Relaxed point defects in Sc2In4O9 (P-3c1)

Each is one defect in a periodic cell, named by the atoms that it adds and removes. Nearby atoms may have rearranged, and its site needn't be the most stable one. Unless it was free, the lattice is the bulk crystal's, which may come from another functional.

One interstitial In atom (In33O72Sc16, charge +2, atomic moments summing to 0.8 μB), loosely relaxed in r2SCAN:
121
Lattice="10.8826 0 0 5.4413 9.4246 0 0 0 14.5235" pbc="T T T"
Sc 10.883 9.42 0.031
In 10.882 3.141 0.4
In 5.453 3.219 0.4
In 8.085 7.825 0.401
In 13.665 7.805 0.4
O 3.693 0.122 1.222
O 8.971 0.181 1.239
O 1.1 1.511 1.241
O 6.421 1.453 1.223
O 3.521 2.966 1.241
O 8.92 3.005 1.24
O 6.326 4.927 1.229
O 11.744 4.911 1.239
O 3.822 6.194 1.229
O 9.273 6.278 1.239
O 6.17 7.728 1.229
O 11.652 7.849 1.224
Sc 2.734 4.702 2.142
Sc 8.163 4.73 2.143
Sc 16.308 9.418 2.143
In 5.439 0.005 2.637
In 2.675 1.595 2.811
In 8.204 1.597 2.809
In 10.884 6.236 2.809
In 5.44 6.284 2.81
O 10.131 1.368 3.639
O 7.324 3.34 3.626
O 12.794 3.378 3.64
O 4.296 4.704 3.647
O 9.721 4.681 3.639
O 7.381 6.083 3.646
O 12.831 6.123 3.628
O 15.526 8.064 3.647
O 7.047 9.385 3.625
O 7.102 0.129 3.895
O 4.495 1.378 3.898
O 10.162 7.923 3.894
In 10.881 3.142 4.528
In 5.432 3.165 4.578
In 8.146 7.836 4.577
In 13.625 7.85 4.577
Sc 8.153 4.709 5.194
Sc 13.602 4.722 5.194
Sc 5.448 9.42 5.195
Sc 5.44 0.001 5.464
O 11.669 1.705 6.05
O 3.793 3.232 6.105
O 9.244 3.179 6.05
O 11.732 4.541 6.051
O 6.3 4.555 6.079
O 8.908 6.383 6.103
O 14.396 6.405 6.078
O 6.509 7.892 6.078
O 14.504 9.237 6.104
O 6.219 1.729 6.156
O 11.988 7.886 6.155
O 8.996 9.236 6.157
In 2.704 1.602 6.921
In 8.196 1.57 6.921
In 10.863 6.254 6.922
In 5.44 6.284 6.957
In 10.882 3.142 7.618
In 5.455 3.179 7.662
In 8.122 7.849 7.662
In 13.627 7.823 7.662
O 1.832 0.186 8.493
O 7.336 0.18 8.457
O 9.815 1.537 8.504
O 4.337 1.552 8.457
O 1.924 3.02 8.505
O 7.406 3.032 8.493
O 4.587 4.891 8.532
O 10.025 4.869 8.504
O 7.073 6.241 8.531
O 12.525 6.207 8.493
O 4.661 7.719 8.532
O 10.09 7.693 8.458
Sc 5.441 0.001 9.119
Sc 10.876 0.005 9.38
Sc 2.719 4.706 9.382
Sc 8.168 4.715 9.38
In 2.695 1.578 10.007
In 8.18 1.589 10.007
In 10.888 6.258 10.008
In 5.44 6.284 10.058
O 6.179 1.445 10.743
O 11.763 8.063 10.746
O 9.262 9.344 10.745
O 0.794 1.362 10.934
O 8.943 3.344 10.934
O 6.595 4.732 10.935
O 12.026 4.721 10.935
O 3.519 6.06 10.936
O 6.208 8.059 10.935
O 9.274 0.03 10.951
O 3.5 3.305 10.95
O 8.99 6.091 10.951
In 10.882 3.141 11.775
In 5.442 3.172 11.771
In 8.135 7.841 11.772
In 13.627 7.839 11.772
Sc 5.44 0.003 11.922
Sc 0.015 0.003 12.434
Sc 8.157 4.698 12.433
Sc 13.592 4.723 12.435
O 4.689 1.528 13.333
O 10.142 1.694 13.345
O 7.048 3.153 13.332
O 12.507 3.223 13.347
O 4.58 4.508 13.338
O 10 4.506 13.346
O 7.406 6.425 13.336
O 12.808 6.457 13.333
O 15.217 7.913 13.335
O 9.934 8.008 13.333
O 7.349 9.24 13.333
O 12.582 9.311 13.334
In 2.668 1.612 14.178
In 8.226 1.597 14.176
In 10.872 6.215 14.177
In 5.441 6.282 14.181

O in place of one Sc atom (In32O73Sc15, charge +1, atomic moments summing to 1.7 μB), loosely relaxed in r2SCAN:
120
Lattice="10.8826 0 0 5.4413 9.4246 0 0 0 14.5235" pbc="T T T"
In 10.783 3.236 0.259
In 13.635 7.797 0.309
In 8.211 7.861 0.318
In 5.423 3.125 0.375
O 3.526 0.204 1.214
O 9.339 0.302 1.189
O 11.458 1.301 1.222
O 6.607 1.506 1.199
O 3.41 2.925 1.198
O 8.903 3.036 1.19
O 6.267 4.886 1.232
O 11.729 4.868 1.197
O 3.797 6.23 1.219
O 9.278 6.25 1.202
O 6.334 7.475 1.212
O 11.721 7.733 1.209
O 10.668 0.29 1.656
Sc 13.587 4.688 2.114
Sc 8.148 4.759 2.129
Sc 10.902 9.415 2.111
In 2.736 1.507 2.839
In 8.177 1.631 2.821
In 5.39 6.324 2.84
In 10.892 6.273 2.775
O 4.705 1.373 3.599
O 12.781 3.298 3.573
O 7.342 3.389 3.614
O 4.278 4.673 3.604
O 9.729 4.723 3.627
O 12.808 6.041 3.629
O 7.367 6.087 3.635
O 10.115 8.066 3.604
O 12.491 9.416 3.566
O 1.681 0.023 3.774
O 9.977 1.447 3.779
O 4.604 7.957 3.775
In 5.442 3.15 4.512
In 10.877 3.158 4.541
In 8.199 7.832 4.532
In 13.575 7.84 4.529
Sc 5.432 9.395 5.003
Sc 5.463 0.01 5.164
Sc 2.73 4.696 5.168
Sc 8.154 4.72 5.176
O 6.25 1.704 6.031
O 3.8 3.152 6.032
O 11.751 4.547 6.045
O 6.282 4.554 6.043
O 11.952 7.887 6.041
O 11.664 1.707 6.069
O 9.227 3.222 6.081
O 8.97 6.402 6.053
O 14.358 6.355 6.098
O 6.542 7.904 6.071
O 9.083 9.248 6.082
O 14.448 9.228 6.083
In 2.706 1.547 6.909
In 8.196 1.561 6.901
In 5.442 6.306 6.914
In 10.898 6.275 6.938
In 5.446 3.134 7.593
In 10.901 3.125 7.606
In 8.167 7.851 7.605
In 13.611 7.859 7.606
O 1.884 0.164 8.508
O 7.3 0.167 8.492
O 4.374 1.532 8.492
O 9.811 1.535 8.51
O 1.952 3.015 8.496
O 7.379 3.006 8.471
O 4.598 4.869 8.492
O 10.049 4.87 8.493
O 7.091 6.24 8.483
O 12.533 6.251 8.508
O 4.655 7.714 8.513
O 10.103 7.719 8.502
Sc 8.168 4.705 9.329
Sc 5.445 0.003 9.355
Sc 2.74 4.713 9.355
Sc 5.451 9.422 9.35
In 2.732 1.57 10.012
In 8.163 1.568 10.003
In 5.453 6.284 10.014
In 10.893 6.285 10.029
O 3.88 0.023 10.93
O 9.307 0.008 10.91
O 0.806 1.358 10.909
O 6.257 1.366 10.922
O 3.499 3.326 10.931
O 8.932 3.348 10.886
O 6.582 4.72 10.887
O 12.03 4.708 10.907
O 3.536 6.053 10.924
O 8.953 6.099 10.876
O 6.224 8.063 10.918
O 11.693 8.056 10.917
In 10.867 3.136 11.694
In 5.446 3.15 11.74
In 13.637 7.839 11.733
In 8.165 7.873 11.735
Sc 10.876 0.013 12.413
Sc 13.577 4.69 12.418
Sc 8.161 4.757 12.373
Sc 10.934 9.41 12.406
O 10.038 4.596 13.245
O 4.741 1.69 13.325
O 10.059 1.737 13.269
O 7.043 3.27 13.303
O 4.543 4.493 13.337
O 7.381 6.438 13.282
O 12.824 6.412 13.285
O 9.813 7.921 13.302
O 15.264 7.894 13.337
O 12.489 3.134 13.362
O 7.287 9.269 13.352
O 12.811 9.258 13.37
In 2.807 1.556 14.09
In 8.119 1.673 14.089
In 5.435 6.224 14.134
In 10.9 6.314 14.171

O in place of one Sc atom (In32O73Sc15, charge -1), loosely relaxed in r2SCAN:
120
Lattice="10.8826 0 0 5.4413 9.4246 0 0 0 14.5235" pbc="T T T"
In 10.87 3.169 0.344
In 13.588 7.776 0.269
In 5.45 3.104 0.363
In 8.135 7.877 0.354
O 9.318 0.108 1.216
O 3.578 0.165 1.218
O 6.635 1.47 1.202
O 1.118 1.635 1.163
O 3.518 2.994 1.219
O 8.94 2.975 1.216
O 6.286 4.842 1.216
O 11.742 4.91 1.211
O 3.772 6.238 1.211
O 9.233 6.252 1.218
O 6.207 7.586 1.158
O 11.696 7.744 1.209
O 16.117 9.42 1.168
Sc 5.449 0.011 2.122
Sc 2.733 4.685 2.127
Sc 8.131 4.719 2.119
In 2.612 1.492 2.757
In 8.25 1.58 2.83
In 10.887 6.277 2.769
In 5.416 6.397 2.775
O 7.05 0.009 3.601
O 4.645 1.372 3.601
O 1.941 3.336 3.627
O 7.362 3.35 3.625
O 4.304 4.739 3.622
O 9.731 4.721 3.631
O 7.368 6.084 3.617
O 12.798 6.063 3.647
O 10.13 8.055 3.634
O 1.709 0.01 3.825
O 10.017 1.474 3.823
O 4.598 7.94 3.829
In 5.421 3.15 4.461
In 10.902 3.183 4.542
In 8.198 7.826 4.535
In 13.565 7.842 4.545
Sc 5.446 9.422 4.959
Sc 5.441 0.029 5.157
Sc 2.735 4.709 5.162
Sc 8.146 4.708 5.16
O 6.246 1.718 6.03
O 3.803 3.166 6.039
O 6.278 4.554 6.036
O 8.962 6.398 6.048
O 11.66 1.727 6.09
O 9.221 3.249 6.115
O 11.752 4.565 6.057
O 14.341 6.368 6.123
O 6.551 7.891 6.091
O 11.94 7.909 6.052
O 9.089 9.246 6.115
O 14.443 9.241 6.094
In 2.706 1.551 6.901
In 8.191 1.573 6.904
In 5.43 6.311 6.898
In 10.887 6.292 6.938
In 5.444 3.145 7.58
In 10.893 3.133 7.613
In 8.149 7.853 7.611
In 13.611 7.878 7.616
O 1.874 0.172 8.517
O 7.292 0.175 8.507
O 4.367 1.545 8.493
O 9.801 1.537 8.517
O 1.943 3.019 8.498
O 7.369 3.009 8.488
O 4.595 4.878 8.486
O 10.043 4.881 8.501
O 7.092 6.232 8.496
O 12.521 6.268 8.504
O 4.659 7.722 8.516
O 10.085 7.72 8.508
Sc 2.729 4.722 9.347
Sc 0.003 0.003 9.379
Sc 5.427 0.01 9.361
Sc 8.167 4.703 9.352
In 2.717 1.577 10.023
In 8.156 1.572 10.02
In 5.452 6.279 10.016
In 10.883 6.286 10.035
O 3.867 0.014 10.91
O 9.302 0.012 10.913
O 0.795 1.357 10.919
O 6.239 1.366 10.921
O 3.507 3.342 10.895
O 8.947 3.345 10.898
O 6.582 4.709 10.893
O 12.02 4.71 10.887
O 3.515 6.07 10.884
O 8.954 6.084 10.9
O 6.222 8.051 10.916
O 11.671 8.063 10.908
In 5.432 3.144 11.75
In 10.88 3.137 11.748
In 13.612 7.847 11.715
In 8.161 7.862 11.757
Sc 8.159 4.73 12.404
Sc 13.591 4.707 12.405
Sc 10.89 9.417 12.425
Sc 5.439 9.414 12.466
O 4.672 1.692 13.327
O 10.076 1.708 13.294
O 7.059 3.208 13.295
O 12.515 3.19 13.275
O 4.568 4.52 13.298
O 10.012 4.537 13.313
O 7.382 6.412 13.29
O 12.776 6.407 13.265
O 9.802 7.902 13.307
O 15.22 7.853 13.283
O 7.32 9.255 13.3
O 12.776 9.252 13.336
In 8.149 1.621 14.124
In 2.718 1.586 14.175
In 5.441 6.23 14.167
In 10.851 6.288 14.189

O in place of one Sc atom (In32O73Sc15, charge -3), loosely relaxed in r2SCAN:
120
Lattice="10.8826 0 0 5.4413 9.4246 0 0 0 14.5235" pbc="T T T"
In 10.828 3.139 0.288
In 5.402 3.124 0.352
In 8.098 7.873 0.382
In 13.637 7.858 0.384
O 0.915 1.132 0.672
O 8.856 0.21 1.135
O 6.241 7.538 1.141
O 3.576 0.169 1.234
O 6.452 1.542 1.23
O 3.453 2.967 1.21
O 8.903 3.045 1.166
O 6.271 4.803 1.236
O 11.732 4.898 1.189
O 3.749 6.181 1.205
O 9.228 6.232 1.216
O 11.652 7.723 1.216
O 11.713 2.028 1.895
Sc 5.455 0 2.119
Sc 8.123 4.694 2.106
Sc 13.575 4.666 2.127
In 8.285 1.484 2.71
In 5.435 6.4 2.72
In 2.681 1.494 2.814
In 10.872 6.271 2.753
O 4.649 1.362 3.649
O 7.403 3.297 3.622
O 4.323 4.734 3.619
O 9.756 4.7 3.64
O 7.372 6.052 3.647
O 12.451 9.405 3.64
O 1.998 3.357 3.731
O 12.787 6.062 3.654
O 10.102 8.035 3.653
O 1.714 0.017 3.851
O 4.62 7.891 3.863
O 9.839 1.442 4.034
In 5.462 3.15 4.446
In 10.912 3.126 4.506
In 8.176 7.81 4.537
In 13.576 7.836 4.54
Sc 5.439 9.395 4.97
Sc 8.165 4.68 5.142
Sc 5.452 0.005 5.157
Sc 2.753 4.699 5.17
O 6.259 1.701 6.035
O 3.829 3.153 6.05
O 6.292 4.54 6.039
O 11.672 1.702 6.095
O 9.239 3.266 6.148
O 11.762 4.542 6.068
O 8.955 6.377 6.063
O 14.344 6.357 6.139
O 6.55 7.882 6.111
O 11.941 7.886 6.07
O 9.09 9.223 6.122
O 14.455 9.186 6.133
In 2.717 1.538 6.893
In 8.22 1.555 6.86
In 5.435 6.295 6.897
In 10.886 6.262 6.923
In 5.459 3.124 7.573
In 10.903 3.121 7.602
In 8.154 7.836 7.612
In 13.606 7.852 7.628
O 1.875 0.157 8.51
O 7.292 0.166 8.491
O 4.367 1.527 8.482
O 9.811 1.521 8.505
O 1.953 3.007 8.496
O 7.378 2.99 8.472
O 4.6 4.858 8.489
O 10.052 4.864 8.505
O 7.085 6.22 8.495
O 12.526 6.241 8.507
O 4.656 7.699 8.521
O 10.09 7.701 8.494
Sc 8.166 4.686 9.34
Sc 10.876 9.414 9.348
Sc 2.736 4.704 9.359
Sc 5.443 9.408 9.379
In 2.723 1.557 10.021
In 8.156 1.553 10.012
In 5.446 6.27 10.029
In 10.879 6.271 10.028
O 0.795 1.357 10.896
O 6.218 1.361 10.877
O 3.506 3.33 10.897
O 8.945 3.34 10.854
O 6.577 4.688 10.873
O 12.027 4.703 10.881
O 3.507 6.068 10.89
O 8.947 6.067 10.873
O 6.217 8.045 10.9
O 11.672 8.04 10.88
O 9.299 9.398 10.87
O 14.739 9.412 10.887
In 10.873 3.138 11.724
In 5.436 3.132 11.757
In 8.151 7.825 11.758
In 13.601 7.847 11.77
Sc 8.157 4.683 12.411
Sc 13.588 4.721 12.429
Sc 10.865 9.398 12.407
Sc 10.866 0.008 12.487
O 9.992 1.75 13.175
O 7.338 9.226 13.219
O 4.647 1.687 13.278
O 7.058 3.162 13.281
O 12.511 3.194 13.278
O 4.573 4.531 13.295
O 10.034 4.574 13.258
O 7.381 6.363 13.252
O 12.803 6.411 13.298
O 9.785 7.894 13.309
O 15.232 7.864 13.27
O 12.703 9.233 13.253
In 2.731 1.554 14.144
In 8.116 1.539 14.186
In 5.451 6.26 14.193
In 10.869 6.3 14.203

O in place of one Sc atom (In32O73Sc15, charge -5), relaxed in r2SCAN:
120
Lattice="10.8826 0 0 5.4413 9.4246 0 0 0 14.5235" pbc="T T T"
In 5.434 3.142 0.329
In 10.886 3.039 0.426
In 8.162 7.868 0.353
In 13.622 7.866 0.387
O 1.228 1.484 0.843
O 8.859 0.213 1.146
O 6.285 7.57 1.108
O 3.608 0.152 1.172
O 6.452 1.545 1.166
O 3.512 3.043 1.154
O 8.928 3.036 1.188
O 6.297 4.838 1.19
O 11.751 4.845 1.214
O 3.791 6.226 1.176
O 9.251 6.212 1.203
O 11.648 7.711 1.197
Sc 5.446 0.069 2.117
Sc 2.772 4.675 2.111
Sc 8.111 4.688 2.117
In 2.311 1.476 2.638
In 5.447 6.477 2.714
In 8.547 1.457 2.816
In 10.896 6.273 2.751
O 10.835 1.638 3.073
O 4.558 1.347 3.602
O 7.383 3.327 3.582
O 2.018 3.382 3.618
O 4.36 4.783 3.599
O 7.35 6.077 3.622
O 12.81 6.083 3.634
O 10.118 8.019 3.644
O 12.452 9.409 3.612
O 9.725 4.745 3.658
O 15.426 8.017 3.737
O 7.2 9.378 3.861
In 5.433 3.109 4.356
In 10.832 3.13 4.5
In 8.206 7.789 4.543
In 13.559 7.843 4.586
Sc 10.813 0.139 4.798
O 9.185 1.515 4.785
Sc 5.44 0.021 5.104
Sc 2.74 4.666 5.11
Sc 8.126 4.683 5.15
O 6.243 1.701 6.013
O 3.818 3.14 6.014
O 6.25 4.545 6.008
O 11.76 4.542 6.032
O 11.658 1.739 6.076
O 14.329 6.285 6.122
O 8.943 6.396 6.063
O 6.537 7.897 6.073
O 11.91 7.885 6.072
O 9.106 9.226 6.136
O 14.522 8.988 6.234
O 9.193 3.502 6.351
In 8.284 1.52 6.698
In 2.71 1.535 6.848
In 10.872 6.249 6.909
In 5.417 6.323 6.854
In 5.472 3.119 7.523
In 10.905 3.136 7.61
In 8.141 7.842 7.59
In 13.595 7.81 7.663
O 1.87 0.162 8.494
O 7.288 0.155 8.469
O 4.365 1.531 8.462
O 9.816 1.501 8.46
O 1.956 3.003 8.481
O 7.36 2.986 8.481
O 4.609 4.841 8.475
O 10.097 4.885 8.549
O 7.106 6.205 8.474
O 12.528 6.214 8.501
O 4.67 7.663 8.548
O 10.085 7.696 8.494
Sc 2.754 4.689 9.346
Sc 8.187 4.664 9.302
Sc 10.882 9.42 9.309
Sc 5.439 9.397 9.354
In 8.165 1.547 9.944
In 2.732 1.553 9.999
In 5.47 6.247 10.004
In 10.9 6.271 10.033
O 8.977 3.317 10.847
O 6.242 1.347 10.852
O 0.803 1.355 10.874
O 3.539 3.324 10.863
O 6.609 4.683 10.855
O 12.044 4.698 10.875
O 3.523 6.07 10.868
O 8.966 6.055 10.869
O 6.239 8.03 10.877
O 11.706 8.04 10.856
O 9.318 9.397 10.852
O 14.752 9.418 10.868
In 5.473 3.123 11.72
In 8.175 7.817 11.735
In 10.896 3.127 11.768
In 13.63 7.847 11.762
Sc 2.735 4.719 12.406
Sc 8.195 4.679 12.397
Sc 10.902 9.383 12.382
Sc 0.019 0 12.456
O 4.691 1.686 13.219
O 10.057 1.698 13.241
O 12.559 3.204 13.196
O 4.619 4.542 13.246
O 7.406 6.359 13.231
O 7.37 9.216 13.187
O 12.739 9.236 13.24
O 7.096 3.159 13.252
O 10.042 4.519 13.293
O 12.823 6.403 13.289
O 9.837 7.853 13.261
O 15.254 7.873 13.258
In 2.794 1.577 14.075
In 8.125 1.554 14.215
In 10.892 6.246 14.205
In 5.478 6.269 14.174

O in place of one Sc atom (In32O73Sc15, charge +2, atomic moments summing to 0.8 μB), loosely relaxed in r2SCAN:
120
Lattice="10.8826 0 0 5.4413 9.4246 0 0 0 14.5235" pbc="T T T"
In 10.789 3.225 0.244
In 13.625 7.786 0.296
In 8.221 7.863 0.302
In 5.431 3.127 0.376
O 3.523 0.206 1.211
O 9.358 0.266 1.2
O 11.466 1.249 1.218
O 6.613 1.506 1.203
O 3.409 2.924 1.193
O 8.923 3.014 1.199
O 6.28 4.901 1.216
O 11.725 4.86 1.19
O 3.807 6.245 1.231
O 9.275 6.247 1.195
O 6.345 7.48 1.235
O 11.719 7.728 1.205
O 10.672 0.258 1.68
Sc 13.58 4.688 2.089
Sc 8.165 4.751 2.118
Sc 10.9 9.414 2.097
In 2.734 1.506 2.821
In 8.175 1.635 2.832
In 5.408 6.253 2.814
In 10.884 6.276 2.763
O 4.694 1.365 3.593
O 12.768 3.297 3.566
O 7.34 3.389 3.614
O 4.272 4.647 3.584
O 9.726 4.719 3.62
O 7.365 6.084 3.625
O 12.813 6.054 3.609
O 10.106 8.063 3.6
O 12.491 9.414 3.565
O 1.649 0.024 3.758
O 9.967 1.418 3.811
O 4.646 7.908 3.839
In 5.439 3.134 4.514
In 10.863 3.16 4.529
In 8.176 7.83 4.52
In 13.537 7.846 4.532
Sc 10.883 0.039 5.095
Sc 2.716 4.682 5.147
Sc 5.438 0.005 5.156
Sc 8.148 4.717 5.175
O 6.242 1.699 6.026
O 3.793 3.164 6.03
O 11.748 4.55 6.036
O 6.276 4.552 6.037
O 8.956 6.412 6.047
O 14.389 6.388 6.025
O 11.947 7.893 6.043
O 11.671 1.718 6.075
O 9.227 3.227 6.09
O 6.529 7.908 6.068
O 14.446 9.232 6.069
O 9.048 9.259 6.056
In 2.718 1.56 6.933
In 8.18 1.571 6.918
In 5.448 6.305 6.922
In 10.885 6.279 6.937
In 5.444 3.145 7.6
In 10.893 3.141 7.619
In 8.167 7.857 7.61
In 13.609 7.87 7.618
O 1.882 0.167 8.51
O 7.303 0.177 8.492
O 4.374 1.537 8.491
O 9.81 1.533 8.502
O 1.946 3.018 8.499
O 7.374 3.011 8.48
O 4.585 4.885 8.477
O 10.048 4.885 8.497
O 7.088 6.246 8.485
O 12.541 6.248 8.486
O 4.653 7.72 8.503
O 10.107 7.733 8.496
Sc 8.167 4.711 9.34
Sc 0.007 0 9.365
Sc 5.447 0.012 9.369
Sc 2.736 4.713 9.368
In 2.732 1.572 10.024
In 8.166 1.572 10.016
In 5.451 6.289 10.019
In 10.894 6.29 10.03
O 3.882 0.027 10.936
O 9.309 0.009 10.915
O 0.807 1.362 10.915
O 6.261 1.367 10.931
O 3.506 3.327 10.932
O 8.935 3.352 10.891
O 6.581 4.728 10.894
O 12.032 4.715 10.91
O 3.538 6.056 10.928
O 8.956 6.103 10.878
O 6.223 8.064 10.92
O 11.699 8.054 10.914
In 10.87 3.14 11.694
In 5.454 3.153 11.745
In 13.639 7.841 11.733
In 8.166 7.875 11.726
Sc 10.88 0.014 12.416
Sc 13.583 4.688 12.417
Sc 8.165 4.762 12.375
Sc 10.941 9.405 12.409
O 10.039 4.585 13.246
O 4.759 1.687 13.329
O 10.06 1.734 13.278
O 7.051 3.277 13.315
O 4.543 4.489 13.346
O 7.382 6.444 13.289
O 12.828 6.407 13.287
O 9.818 7.916 13.299
O 15.267 7.895 13.347
O 7.296 9.273 13.35
O 12.494 3.128 13.362
O 12.818 9.253 13.375
In 2.826 1.558 14.07
In 8.116 1.672 14.085
In 5.439 6.223 14.118
In 10.899 6.305 14.16

O in place of one Sc atom (In32O73Sc15, charge -2, atomic moments summing to 0.9 μB), loosely relaxed in r2SCAN:
120
Lattice="10.8826 0 0 5.4413 9.4246 0 0 0 14.5235" pbc="T T T"
In 13.57 7.747 0.268
In 5.467 3.109 0.351
In 10.886 3.132 0.376
In 8.15 7.88 0.372
O 10.362 0.033 1.132
O 8.959 0.122 1.212
O 3.614 0.159 1.214
O 6.591 1.484 1.206
O 1.246 1.717 1.155
O 3.591 3.033 1.239
O 8.944 2.985 1.222
O 6.314 4.798 1.227
O 11.759 4.906 1.21
O 3.778 6.224 1.205
O 9.254 6.233 1.22
O 6.302 7.492 1.156
O 11.677 7.737 1.208
Sc 5.452 0.012 2.123
Sc 2.754 4.678 2.123
Sc 8.138 4.718 2.116
In 2.613 1.505 2.741
In 5.447 6.418 2.747
In 8.234 1.579 2.823
In 10.895 6.273 2.761
O 7.037 0.016 3.632
O 4.637 1.372 3.619
O 7.37 3.346 3.644
O 9.744 4.722 3.645
O 4.318 4.764 3.638
O 7.381 6.075 3.644
O 10.13 8.047 3.645
O 1.954 3.348 3.652
O 12.801 6.072 3.654
O 1.721 0.024 3.837
O 10.004 1.477 3.832
O 4.607 7.932 3.838
In 5.421 3.157 4.449
In 10.908 3.181 4.538
In 8.201 7.828 4.532
In 13.569 7.847 4.537
Sc 5.448 9.424 4.948
Sc 5.443 0.03 5.156
Sc 2.739 4.716 5.158
Sc 8.15 4.713 5.16
O 6.244 1.72 6.037
O 3.806 3.171 6.045
O 6.283 4.553 6.045
O 11.66 1.727 6.092
O 9.228 3.25 6.121
O 11.758 4.563 6.069
O 8.962 6.402 6.062
O 14.343 6.376 6.13
O 6.554 7.896 6.093
O 11.945 7.912 6.062
O 9.089 9.245 6.122
O 14.447 9.243 6.093
In 2.707 1.553 6.897
In 8.192 1.575 6.899
In 5.434 6.312 6.896
In 10.892 6.292 6.934
In 5.445 3.146 7.58
In 10.894 3.132 7.614
In 8.15 7.857 7.613
In 13.617 7.879 7.614
O 1.873 0.176 8.517
O 7.296 0.178 8.503
O 4.365 1.544 8.49
O 9.802 1.534 8.516
O 1.946 3.017 8.496
O 7.372 3.008 8.486
O 4.596 4.881 8.483
O 10.045 4.881 8.498
O 7.091 6.234 8.495
O 12.524 6.27 8.501
O 4.663 7.724 8.517
O 10.088 7.72 8.504
Sc 2.728 4.723 9.347
Sc 0.004 0.003 9.39
Sc 5.429 0.009 9.36
Sc 8.17 4.705 9.352
In 2.715 1.577 10.029
In 8.159 1.572 10.025
In 5.454 6.28 10.023
In 10.884 6.284 10.033
O 3.863 0.004 10.899
O 9.304 0.012 10.911
O 0.793 1.356 10.92
O 6.232 1.368 10.903
O 3.517 3.348 10.879
O 8.961 3.344 10.886
O 6.587 4.701 10.877
O 12.023 4.709 10.875
O 3.51 6.078 10.874
O 8.957 6.082 10.888
O 6.221 8.054 10.916
O 11.669 8.062 10.893
In 13.606 7.854 11.723
In 5.438 3.145 11.751
In 10.889 3.137 11.766
In 8.157 7.856 11.769
Sc 2.724 4.71 12.405
Sc 8.169 4.717 12.405
Sc 10.878 9.414 12.424
Sc 5.437 9.409 12.501
O 12.531 3.199 13.246
O 4.664 1.696 13.302
O 10.07 1.707 13.298
O 7.074 3.187 13.278
O 4.59 4.541 13.281
O 10.017 4.523 13.313
O 7.396 6.394 13.253
O 12.764 6.399 13.255
O 15.209 7.841 13.274
O 9.805 7.891 13.303
O 12.752 9.248 13.296
O 7.323 9.256 13.298
In 8.139 1.596 14.142
In 2.731 1.6 14.188
In 5.473 6.244 14.188
In 10.846 6.267 14.196

O in place of one Sc atom (In32O73Sc15, charge -4, atomic moments summing to 0.9 μB), relaxed in r2SCAN:
120
Lattice="10.8826 0 0 5.4413 9.4246 0 0 0 14.5235" pbc="T T T"
In 5.456 3.133 0.328
In 10.882 3.067 0.404
In 8.148 7.864 0.361
In 13.631 7.857 0.364
O 8.858 0.202 1.13
O 1.241 1.589 1.054
O 6.271 7.569 1.108
O 3.627 0.149 1.175
O 6.482 1.543 1.207
O 3.555 3.037 1.197
O 8.918 3.046 1.162
O 6.302 4.836 1.195
O 11.75 4.863 1.21
O 3.783 6.212 1.174
O 9.252 6.219 1.201
O 11.656 7.708 1.191
Sc 5.468 0.024 2.104
Sc 2.754 4.682 2.11
Sc 8.126 4.695 2.101
In 2.563 1.504 2.698
In 8.374 1.467 2.745
In 10.896 6.273 2.749
In 5.447 6.445 2.699
O 10.644 1.611 3.085
O 4.599 1.355 3.606
O 7.393 3.325 3.588
O 1.98 3.361 3.633
O 9.736 4.732 3.645
O 4.345 4.768 3.605
O 7.36 6.079 3.619
O 12.808 6.074 3.638
O 10.108 8.026 3.636
O 12.44 9.383 3.615
O 1.762 0.009 3.839
O 15.453 7.97 3.764
In 5.449 3.131 4.381
In 10.855 3.155 4.52
In 8.191 7.81 4.527
In 13.57 7.835 4.579
O 9.247 1.418 4.66
Sc 10.843 0.069 4.819
Sc 5.447 0.009 5.119
Sc 2.747 4.675 5.122
Sc 8.132 4.703 5.135
O 6.276 1.702 5.997
O 3.828 3.137 6.009
O 6.265 4.547 6.008
O 11.773 4.553 6.049
O 11.652 1.74 6.051
O 14.332 6.304 6.126
O 8.943 6.398 6.054
O 6.531 7.905 6.059
O 11.919 7.887 6.07
O 9.098 9.229 6.119
O 14.507 9.026 6.229
O 9.235 3.433 6.251
In 8.297 1.531 6.702
In 2.706 1.539 6.849
In 5.422 6.317 6.863
In 10.872 6.258 6.915
In 5.479 3.115 7.532
In 10.91 3.139 7.613
In 8.143 7.845 7.587
In 13.591 7.818 7.668
O 9.818 1.506 8.449
O 7.387 2.993 8.45
O 1.868 0.167 8.48
O 7.284 0.163 8.465
O 4.368 1.528 8.454
O 1.962 3.003 8.471
O 4.611 4.84 8.471
O 10.074 4.879 8.526
O 7.099 6.213 8.467
O 12.522 6.217 8.505
O 4.668 7.668 8.54
O 10.082 7.696 8.489
Sc 2.756 4.692 9.347
Sc 8.176 4.674 9.317
Sc 5.44 9.402 9.348
Sc 10.879 9.416 9.318
In 8.159 1.553 9.941
In 2.731 1.554 9.997
In 5.466 6.251 10.009
In 10.891 6.266 10.033
O 0.8 1.355 10.866
O 6.233 1.354 10.851
O 3.529 3.324 10.867
O 8.972 3.315 10.851
O 6.6 4.679 10.856
O 12.039 4.691 10.875
O 3.52 6.067 10.869
O 8.959 6.058 10.87
O 6.244 8.035 10.875
O 11.689 8.04 10.858
O 9.307 9.4 10.857
O 14.746 9.42 10.861
In 5.459 3.12 11.731
In 8.172 7.826 11.749
In 13.615 7.847 11.749
In 10.896 3.122 11.763
Sc 2.73 4.711 12.408
Sc 8.189 4.68 12.397
Sc 5.455 9.413 12.435
Sc 10.885 9.397 12.389
O 12.55 3.191 13.232
O 7.402 6.365 13.231
O 15.247 7.867 13.244
O 7.344 9.24 13.232
O 12.73 9.239 13.232
O 4.667 1.686 13.251
O 10.092 1.693 13.258
O 7.094 3.149 13.253
O 4.613 4.538 13.253
O 10.042 4.522 13.285
O 12.818 6.401 13.281
O 9.82 7.865 13.272
In 2.753 1.577 14.144
In 8.145 1.543 14.186
In 5.472 6.267 14.167
In 10.888 6.255 14.194
